Relaxed structures: In0.5625Al0.125Ga0.3125P/Al0.3125Ga0.6875As0.1875P0.8125 on GaP0.8125Sb0.1875(110)

Each layer is strained to the substrate's lattice, and an alloy is one quasirandom cell.

Bulk In0.5625Al0.125Ga0.3125P, strained in its (110) plane (2 Al, 5 Ga, 9 In and 16 P atoms), relaxed in r2SCAN+rVV10:
32
Lattice="7.8644 0 0 0 11.122 0 0 0 8.1725" pbc="T T T"
P 1.963 4.124 1.021
In 7.85 0.001 1.07
P 5.896 4.03 1.137
In 3.955 5.611 1.084
In 7.839 5.608 1.086
P 2.071 9.717 1.131
P 5.795 9.686 1.121
Ga 3.951 11.099 1.074
P 4.021 1.288 3.066
Ga 5.859 2.734 3.1
In 1.999 2.753 3.097
P 0.004 7.168 3.068
Ga 2.005 8.418 3.098
Al 5.867 8.41 3.095
P 7.77 1.397 3.177
P 3.935 7.048 3.186
P 5.787 4.149 4.988
P 1.968 9.826 4.993
P 5.899 9.796 5.002
P 2.067 4.244 5.096
Al 3.949 5.599 5.061
In 7.838 5.611 5.053
Ga 3.949 11.111 5.059
Ga 7.847 11.117 5.052
P 7.862 1.251 7.035
P 3.95 6.84 7.047
In 2.003 2.737 7.107
In 5.861 2.749 7.114
In 2.011 8.423 7.116
In 5.863 8.426 7.115
P 3.934 1.144 7.153
P 7.858 6.961 7.158

Bulk Al0.3125Ga0.6875As0.1875P0.8125, strained in its (110) plane (5 Al, 3 As, 11 Ga and 13 P atoms), relaxed in r2SCAN+rVV10:
32
Lattice="7.8644 0 0 0 11.122 0 0 0 7.6972" pbc="T T T"
Al 0.001 0.004 0.971
P 1.952 4.183 0.975
P 5.913 4.179 0.975
Ga 3.928 5.506 1.005
Ga 0.005 5.555 0.972
P 1.952 9.739 0.978
P 5.913 9.736 0.98
Ga 3.934 11.081 1.002
Ga 5.905 8.281 2.846
P 0.007 1.411 2.879
P 3.925 1.411 2.88
Ga 1.957 2.78 2.878
Ga 5.907 2.769 2.885
P 0.006 6.947 2.879
P 3.927 6.942 2.879
Al 1.96 8.318 2.883
Al 0.042 0.04 4.804
P 1.954 4.181 4.797
P 5.912 4.178 4.797
Ga 3.936 5.516 4.767
Ga 7.862 5.563 4.801
P 1.949 9.735 4.795
As 5.912 9.742 4.794
Al 3.888 11.112 4.769
P 0.005 1.412 6.744
As 3.924 1.413 6.74
Al 1.922 2.821 6.743
Ga 5.937 2.812 6.736
P 0.006 6.946 6.742
As 3.928 6.944 6.741
Ga 1.927 8.362 6.74
Ga 5.94 8.332 6.777

A superlattice of the two layers (14 Al, 6 As, 32 Ga, 18 In and 58 P atoms), relaxed in r2SCAN:
128
Lattice="7.8644 0 0 0 11.122 0 0 0 31.7392" pbc="T T T"
P 1.947 4.097 0.973
P 5.917 3.998 1.099
In 3.955 5.563 1.135
In 7.84 5.617 1.053
P 5.822 9.624 1.058
P 2.05 9.662 1.063
Ga 3.955 11.046 1.097
In 7.851 11.121 1.067
P 4.025 1.235 3.083
In 2 2.712 3.057
Ga 5.865 2.697 3.074
P 0.003 7.131 3.067
Ga 1.999 8.393 3.067
Al 5.874 8.384 3.073
P 7.772 1.355 3.192
P 3.936 7.025 3.21
P 5.782 4.112 4.969
In 7.84 5.567 5.046
P 1.97 9.786 4.98
P 5.9 9.755 4.995
P 2.072 4.199 5.069
Al 3.947 5.568 5.074
Ga 3.952 11.071 5.074
Ga 7.849 11.076 5.066
P 7.863 1.215 7.047
In 2.004 2.706 7.097
In 5.862 2.717 7.101
P 3.952 6.795 7.065
In 2.01 8.376 7.104
In 5.868 8.382 7.108
P 3.936 1.11 7.156
P 7.859 6.911 7.157
P 1.964 4.081 9.197
Ga 3.952 11.058 9.239
P 5.897 3.991 9.299
In 3.953 5.572 9.278
In 7.84 5.571 9.27
P 5.796 9.643 9.289
P 2.071 9.677 9.292
In 7.85 11.086 9.255
P 4.022 1.244 11.226
In 1.997 2.711 11.276
Ga 5.861 2.696 11.261
P 0.005 7.131 11.255
Ga 2.003 8.389 11.265
Al 5.868 8.373 11.268
P 7.768 1.351 11.373
P 3.933 7.014 11.379
P 5.787 4.124 13.136
In 7.835 5.583 13.249
P 5.9 9.737 13.188
P 1.965 9.779 13.169
Ga 3.952 11.067 13.213
P 2.061 4.21 13.274
Al 3.944 5.569 13.263
Ga 7.843 11.077 13.26
P 3.935 1.171 15.252
P 7.859 1.197 15.274
In 1.979 2.738 15.314
In 5.882 2.753 15.27
P 3.943 6.775 15.288
In 1.99 8.36 15.283
In 5.877 8.367 15.312
P 7.858 6.857 15.414
Al 0.003 0.003 17.31
Ga 3.931 0.009 17.312
Ga 3.931 5.553 17.305
P 1.968 4.222 17.369
P 5.897 4.217 17.355
Ga 0.002 5.549 17.353
P 1.972 9.798 17.38
P 5.894 9.808 17.383
P 0.01 1.454 19.195
P 3.923 1.458 19.197
Ga 1.962 2.82 19.249
Ga 5.903 2.802 19.245
P 0.007 6.984 19.229
P 3.925 6.979 19.193
Ga 5.901 8.311 19.205
Al 1.964 8.352 19.246
Al 3.887 0.025 21.092
Al 0.041 0.08 21.128
Ga 3.936 5.553 21.092
P 1.947 9.774 21.149
As 5.912 9.781 21.144
P 1.952 4.223 21.158
P 5.913 4.215 21.153
Ga 7.861 5.605 21.152
P 0.005 1.447 23.074
As 3.922 1.445 23.076
Ga 5.935 2.846 23.089
Al 1.922 2.856 23.092
P 0.004 6.989 23.09
As 3.927 6.985 23.068
Ga 1.925 8.405 23.094
Ga 5.938 8.373 23.127
Al 0 0.042 25.001
P 1.953 4.223 25.015
P 5.911 4.215 25.027
Ga 3.929 5.548 25.031
Ga 0.003 5.591 25.009
P 1.951 9.778 25.032
P 5.912 9.775 25.03
Ga 3.934 0 25.05
P 0.008 1.453 26.903
P 3.923 1.454 26.936
Ga 1.957 2.821 26.914
Ga 5.907 2.807 26.943
P 0.006 6.98 26.914
P 3.927 6.979 26.91
Ga 5.904 8.319 26.898
Al 1.96 8.354 26.936
Al 3.884 0.033 28.831
Al 0.045 0.079 28.821
P 1.959 4.212 28.838
Ga 3.935 5.543 28.791
Ga 7.864 5.595 28.832
P 1.951 9.784 28.843
As 5.909 9.805 28.832
P 5.907 4.207 28.873
P 0.01 1.47 30.725
P 0.002 7.048 30.71
As 3.934 7.007 30.724
Al 1.94 2.825 30.764
Ga 5.922 2.803 30.801
Ga 1.943 8.41 30.785
Ga 5.926 8.382 30.797
As 3.921 1.39 30.853
